Relaxed surfaces of BaGeTeO6 (P312)

Miller indices refer to the conventional cell with roughly a = 5.1 Å, c = 5.8 Å. A slab's termination, or an adsorbate's site, needn't be the most stable one. Unless it was free, the lattice is the bulk crystal's, which may come from another functional.

A (11-22) slab (4 Ba, 4 Ge, 24 O and 4 Te atoms), relaxed in RPBE with the first 18 atoms held:
36
Lattice="7.9195 0 0 0 9.0505 0 0 0 24.0377" pbc="T T F"
O 1.786 4.54 10.248
O 2.077 1.748 10.579
O 2.06 7.288 10.56
Ba 0 0 11.037
Ge 3.96 1.508 11.037
Te 3.96 7.542 11.037
O 5.842 1.748 11.495
O 5.859 7.288 11.514
O 6.133 4.54 11.826
O 3.51 0.015 12.211
O 3.784 2.762 12.523
O 3.801 6.273 12.542
Te 5.684 3.017 13
Ba 1.724 4.525 13
Ge 5.684 6.034 13
O 7.583 2.762 13.478
O 7.566 6.273 13.459
O 7.857 0.015 13.79
O 2.759 4.547 7.901
O 0.709 2.501 8.305
O 0.56 6.405 8.503
Te 2.272 3.078 9.091
Ba 6.458 4.878 9.077
Ge 2.155 6 9.107
O 4.148 2.726 9.482
O 4.066 6.301 9.464
O 4.414 0.014 9.892
O 5.229 4.539 14.146
O 5.577 1.776 14.573
O 5.495 7.251 14.556
Ge 7.489 1.475 14.93
Te 7.371 7.603 14.946
Ba 3.185 0.353 14.961
O 1.164 1.88 15.535
O 1.014 7.026 15.733
O 6.884 0.021 16.136

A (11-22) slab with H added as an adsorbate (4 Ba, 4 Ge, 1 H, 24 O and 4 Te atoms, net moment 1 μB), relaxed in RPBE with the first 21 atoms held:
37
Lattice="7.9195 0 0 0 9.0505 0 0 0 24.0377" pbc="T T F"
O 2.759 4.547 6.651
O 0.709 2.501 7.055
O 0.56 6.405 7.253
Te 2.272 3.078 7.841
Ba 6.458 4.878 7.827
Ge 2.155 6 7.857
O 4.148 2.726 8.232
O 4.066 6.301 8.214
O 4.414 0.014 8.642
O 1.786 4.54 8.998
O 2.077 1.748 9.329
O 2.06 7.288 9.31
Ba 0 0 9.787
Ge 3.96 1.508 9.787
Te 3.96 7.542 9.787
O 5.842 1.748 10.245
O 5.859 7.288 10.264
O 6.133 4.54 10.576
O 3.51 0.015 10.961
O 3.784 2.762 11.273
O 3.801 6.273 11.292
Te 5.688 3.04 11.741
Ba 1.781 4.567 11.834
Ge 5.721 6.03 11.782
O 7.611 2.705 12.141
O 7.617 6.224 12.14
O 0.085 9.009 12.478
O 5.274 4.526 12.932
O 5.574 7.3 13.189
O 5.572 1.735 13.266
Ge 7.401 1.379 13.533
Ba 3.541 8.824 13.549
Te 7.616 7.475 13.733
O 1.568 7.173 14.058
O 0.855 2.225 14.441
O 7.092 0.083 14.856
H 0.818 1.885 15.352

A (11-22) slab (4 Ba, 4 Ge, 24 O and 4 Te atoms), relaxed in RPBE with the first 21 atoms held:
36
Lattice="7.9195 0 0 0 9.0505 0 0 0 24.0377" pbc="T T F"
O 2.759 4.547 6.651
O 0.709 2.501 7.055
O 0.56 6.405 7.253
Te 2.272 3.078 7.841
Ba 6.458 4.878 7.827
Ge 2.155 6 7.857
O 4.148 2.726 8.232
O 4.066 6.301 8.214
O 4.414 0.014 8.642
O 1.786 4.54 8.998
O 2.077 1.748 9.329
O 2.06 7.288 9.31
Ba 0 0 9.787
Ge 3.96 1.508 9.787
Te 3.96 7.542 9.787
O 5.842 1.748 10.245
O 5.859 7.288 10.264
O 6.133 4.54 10.576
O 3.51 0.015 10.961
O 3.784 2.762 11.273
O 3.801 6.273 11.292
Te 5.72 3.031 11.736
Ge 5.676 6 11.749
O 7.653 2.782 12.037
Ba 1.816 4.492 12.051
O 7.572 6.257 12.105
O 0.188 9.011 12.349
O 5.265 4.528 12.925
O 5.741 1.754 13.271
O 5.601 7.284 13.302
Ge 7.687 1.48 13.472
Ba 3.335 0.326 13.58
Te 7.513 7.593 13.551
O 1.346 2.004 14.03
O 1.121 6.907 14.325
O 7.184 0.058 14.728

A (0001) slab (4 Ba, 4 Ge, 24 O and 4 Te atoms), relaxed in RPBE:
36
Lattice="5.2253 0 0 0 9.0505 0 0 0 27.702" pbc="T T F"
Ba 5.201 9.029 8.387
O 3.128 0 9.707
O 3.663 2.719 9.731
O 3.657 6.379 9.715
O 0.993 1.737 9.782
O 0.607 4.501 9.787
O 1.041 7.317 9.776
Te 2.625 1.545 10.888
Ge 5.205 3.052 10.852
Te 5.214 5.998 10.851
Ge 2.632 7.505 10.889
O 4.235 1.759 11.997
O 1.574 2.781 11.985
O 4.599 4.511 12
O 1.607 6.282 11.975
O 4.217 7.302 11.989
O 2.055 9.036 11.962
Ba 0.023 0 13.851
Ba 2.59 4.526 13.851
O 1.006 1.757 15.727
O 3.621 2.777 15.713
O 0.558 4.51 15.74
O 3.603 6.284 15.705
O 1.039 7.306 15.717
O 3.239 9.037 15.702
Ge 5.206 2.98 16.813
Te 5.213 6.07 16.814
Te 2.624 1.473 16.851
Ge 2.632 7.578 16.85
O 1.572 2.792 17.926
O 1.62 6.262 17.921
O 2.005 9.027 17.915
O 4.181 1.853 17.987
O 4.71 4.525 17.995
O 4.175 7.244 17.971
Ba 2.637 4.504 19.315

A (0001) slab with H added as an adsorbate (4 Ba, 4 Ge, 1 H, 24 O and 4 Te atoms, net moment 0.8 μB), relaxed in RPBE with the first 25 atoms held:
37
Lattice="5.2253 0 0 0 9.0505 0 0 0 27.702" pbc="T T F"
Ba 5.201 9.029 7.137
O 3.128 0 8.457
O 0.993 1.737 8.532
O 3.663 2.719 8.481
O 0.607 4.501 8.537
O 3.657 6.379 8.465
O 1.041 7.317 8.526
Te 2.625 1.545 9.638
Ge 5.205 3.052 9.602
Te 5.214 5.998 9.601
Ge 2.632 7.505 9.639
O 4.235 1.759 10.747
O 1.574 2.781 10.735
O 4.599 4.511 10.75
O 1.607 6.282 10.725
O 4.217 7.302 10.739
O 2.055 9.036 10.712
Ba 0.023 0 12.601
Ba 2.59 4.526 12.601
O 1.006 1.757 14.477
O 3.621 2.777 14.463
O 0.558 4.51 14.49
O 3.603 6.284 14.455
O 1.039 7.306 14.467
O 3.239 9.037 14.452
Ge 2.665 7.53 15.539
Te 2.655 1.552 15.617
Ge 0.007 2.998 15.57
Te 0.006 6.056 15.563
O 1.672 6.171 16.619
O 1.553 2.93 16.704
O 4.647 4.592 16.735
O 4.25 7.354 16.66
O 4.278 1.924 16.808
H 0.941 8.702 16.877
O 1.921 8.763 16.873
Ba 2.655 4.501 18.149

A (2-1-12) slab (4 Ba, 4 Ge, 24 O and 4 Te atoms), relaxed in RPBE with the first 18 atoms held:
36
Lattice="7.9195 0 0 0 9.0505 0 0 0 22.2777" pbc="T T F"
O 7.209 0.015 9.863
O 2.008 2.762 10.139
O 2.025 6.273 10.12
Ba 4.472 0 10.157
Ge 0.512 1.508 10.157
O 6.935 2.762 10.175
O 6.919 6.273 10.194
Te 0.512 7.542 10.157
O 1.734 0.015 10.451
O 5.485 4.54 11.826
O 0.301 1.748 12.083
Te 6.708 3.017 12.12
Ba 2.748 4.525 12.12
Ge 6.708 6.034 12.12
O 0.285 7.288 12.102
O 5.211 7.288 12.139
O 5.195 1.748 12.158
O 0.011 4.54 12.414
O 3.601 2.007 7.524
O 1.387 4.635 7.49
O 3.891 6.922 7.908
O 0.709 1.894 8.206
Ba 5.934 4.991 8.165
O 0.799 7.227 8.217
Te 2.28 3.046 8.254
Ge 2.405 6.098 8.31
O 3.508 4.457 8.858
O 3.712 8.983 13.42
Ge 4.815 1.573 13.968
Te 4.939 7.571 14.024
Ba 1.285 0.466 14.113
O 6.421 2.702 14.061
O 6.511 6.419 14.072
O 3.329 2.397 14.369
O 5.833 0.11 14.788
O 3.619 6.533 14.754

A (2-1-12) slab with H added as an adsorbate (4 Ba, 4 Ge, 1 H, 24 O and 4 Te atoms, net moment 1 μB), relaxed in RPBE with the first 18 atoms held:
37
Lattice="7.9195 0 0 0 9.0505 0 0 0 22.2777" pbc="T T F"
O 1.387 4.635 6.24
O 3.601 2.007 6.274
O 3.891 6.922 6.658
Ba 5.934 4.991 6.915
O 0.709 1.894 6.956
Te 2.28 3.046 7.004
O 0.799 7.227 6.967
Ge 2.405 6.098 7.06
O 3.508 4.457 7.608
O 7.209 0.015 8.613
Ba 4.472 0 8.907
Ge 0.512 1.508 8.907
O 2.008 2.762 8.889
O 6.935 2.762 8.925
O 2.025 6.273 8.87
O 6.919 6.273 8.944
Te 0.512 7.542 8.907
O 1.734 0.015 9.201
O 5.473 4.561 10.587
O 0.305 1.73 10.835
O 5.127 1.81 10.8
Te 6.725 3.056 10.85
O 0.274 7.302 10.847
Ba 2.755 4.557 10.861
Ge 6.678 6.041 10.914
O 5.186 7.335 10.85
O 0.03 4.562 11.091
O 3.659 0.114 12.382
Ge 5.005 1.444 12.633
O 6.476 2.722 12.749
Ba 0.909 8.963 12.686
O 6.448 6.272 12.771
O 3.218 6.37 12.765
Te 4.787 7.463 12.782
O 6.097 0.099 13.243
O 3.814 2.554 13.486
H 4.328 3.31 13.826

A (2-1-12) slab (4 Ba, 4 Ge, 24 O and 4 Te atoms), relaxed in RPBE with the first 18 atoms held:
36
Lattice="7.9195 0 0 0 9.0505 0 0 0 22.2777" pbc="T T F"
O 1.387 4.635 6.24
O 3.601 2.007 6.274
O 3.891 6.922 6.658
Ba 5.934 4.991 6.915
O 0.709 1.894 6.956
Te 2.28 3.046 7.004
O 0.799 7.227 6.967
Ge 2.405 6.098 7.06
O 3.508 4.457 7.608
O 7.209 0.015 8.613
Ba 4.472 0 8.907
Ge 0.512 1.508 8.907
O 2.008 2.762 8.889
O 6.935 2.762 8.925
O 2.025 6.273 8.87
O 6.919 6.273 8.944
Te 0.512 7.542 8.907
O 1.734 0.015 9.201
O 5.461 4.565 10.612
O 5.087 1.811 10.674
O 5.181 7.207 10.672
Te 6.658 3.03 10.85
O 0.264 1.748 10.855
Ge 6.723 6.024 10.884
O 0.262 7.319 10.868
Ba 2.728 4.378 11.054
O 7.904 4.535 11.197
O 3.614 8.966 11.838
Ge 4.671 1.538 12.491
Te 4.79 7.559 12.526
Ba 1.161 0.202 12.678
O 6.255 2.635 12.732
O 6.378 6.457 12.764
O 3.198 2.353 12.932
O 3.417 6.537 13.199
O 5.619 0.075 13.365
